Relaxed structures: SnPtO4

In SnPtO4, every Sn atom was replaced by Si, Ti or Ge. Each began in the structure of SnPtO4, and the atoms and the lattice relaxed within its symmetry.

SnPtO4 (I41md), relaxed in SG4 (VASP):
{"group": "I4_1md", "cell": {"a": 6.555, "c": 6.422}, "sites": [["O", "8b", 0, 0.3073, 0.7509], ["O", "8b", 0, 0.3098, 0.2412], ["Pt", "4a", 0, 0, 0.7496], ["Sn", "4a", 0, 0, 0.2443]]}

SiPtO4 (I41md), relaxed in PBEsol (our DFT code):
{"group": "I4_1md", "cell": {"a": 6.194, "c": 5.848}, "sites": [["O", "8b", 0, 0.3062, 0.2709], ["O", "8b", 0, 0.3144, 0.7237], ["Pt", "4a", 0, 0, 0.7452], ["Si", "4a", 0, 0, 0.2437]]}

SiPtO4 (I41md), relaxed in r2SCAN (our DFT code):
{"group": "I4_1md", "cell": {"a": 6.201, "c": 5.84}, "sites": [["O", "8b", 0, 0.3065, 0.2721], ["O", "8b", 0, 0.3148, 0.7226], ["Pt", "4a", 0, 0, 0.7449], ["Si", "4a", 0, 0, 0.2439]]}

SiPtO4 (I41md), relaxed in SG4 (VASP):
{"group": "I4_1md", "cell": {"a": 6.194, "c": 5.849}, "sites": [["O", "8b", 0, 0.3061, 0.2712], ["O", "8b", 0, 0.3145, 0.7233], ["Pt", "4a", 0, 0, 0.7453], ["Si", "4a", 0, 0, 0.2437]]}

TiPtO4 (I41md), relaxed in HSE06 (our DFT code):
{"group": "I4_1md", "cell": {"a": 6.469, "c": 6.052}, "sites": [["O", "8b", 0, 0.3055, 0.2537], ["O", "8b", 0, 0.3065, 0.7395], ["Pt", "4a", 0, 0, 0.7491], ["Ti", "4a", 0, 0, 0.2427]]}

TiPtO4 (I41md), relaxed in SG4 (VASP):
{"group": "I4_1md", "cell": {"a": 6.492, "c": 6.067}, "sites": [["O", "8b", 0, 0.3052, 0.2543], ["O", "8b", 0, 0.3057, 0.7386], ["Pt", "4a", 0, 0, 0.7496], ["Ti", "4a", 0, 0, 0.2428]]}

GePtO4 (I41md), relaxed in SG4 (VASP):
{"group": "I4_1md", "cell": {"a": 6.332, "c": 6.065}, "sites": [["Ge", "4a", 0, 0, 0.2435], ["O", "8b", 0, 0.3064, 0.2583], ["O", "8b", 0, 0.3114, 0.7356], ["Pt", "4a", 0, 0, 0.7469]]}

TiPtO4 (I41md), held on the lattice of SnPtO4, relaxed in HSE06 (our DFT code):
{"group": "I4_1md", "cell": {"a": 6.547, "c": 6.356}, "sites": [["O", "8b", 0, 0.3095, 0.2531], ["O", "8b", 0, 0.3106, 0.7411], ["Pt", "4a", 0, 0, 0.7492], ["Ti", "4a", 0, 0, 0.2406]]}

TiPtO4 (I41md), held on the lattice of SnPtO4, relaxed in PBEsol (our DFT code):
{"group": "I4_1md", "cell": {"a": 6.55, "c": 6.417}, "sites": [["O", "8b", 0, 0.31, 0.2531], ["O", "8b", 0, 0.3107, 0.7408], ["Pt", "4a", 0, 0, 0.75], ["Ti", "4a", 0, 0, 0.2405]]}

TiPtO4 (I41md), held on the lattice of SnPtO4, relaxed in r2SCAN (our DFT code):
{"group": "I4_1md", "cell": {"a": 6.564, "c": 6.4}, "sites": [["O", "8b", 0, 0.3092, 0.2536], ["O", "8b", 0, 0.3105, 0.7404], ["Pt", "4a", 0, 0, 0.7497], ["Ti", "4a", 0, 0, 0.2406]]}

TiPtO4 (I41md), held on the lattice of SnPtO4, relaxed in SG4 (VASP):
{"group": "I4_1md", "cell": {"a": 6.555, "c": 6.422}, "sites": [["O", "8b", 0, 0.31, 0.2532], ["O", "8b", 0, 0.3108, 0.7408], ["Pt", "4a", 0, 0, 0.75], ["Ti", "4a", 0, 0, 0.2402]]}
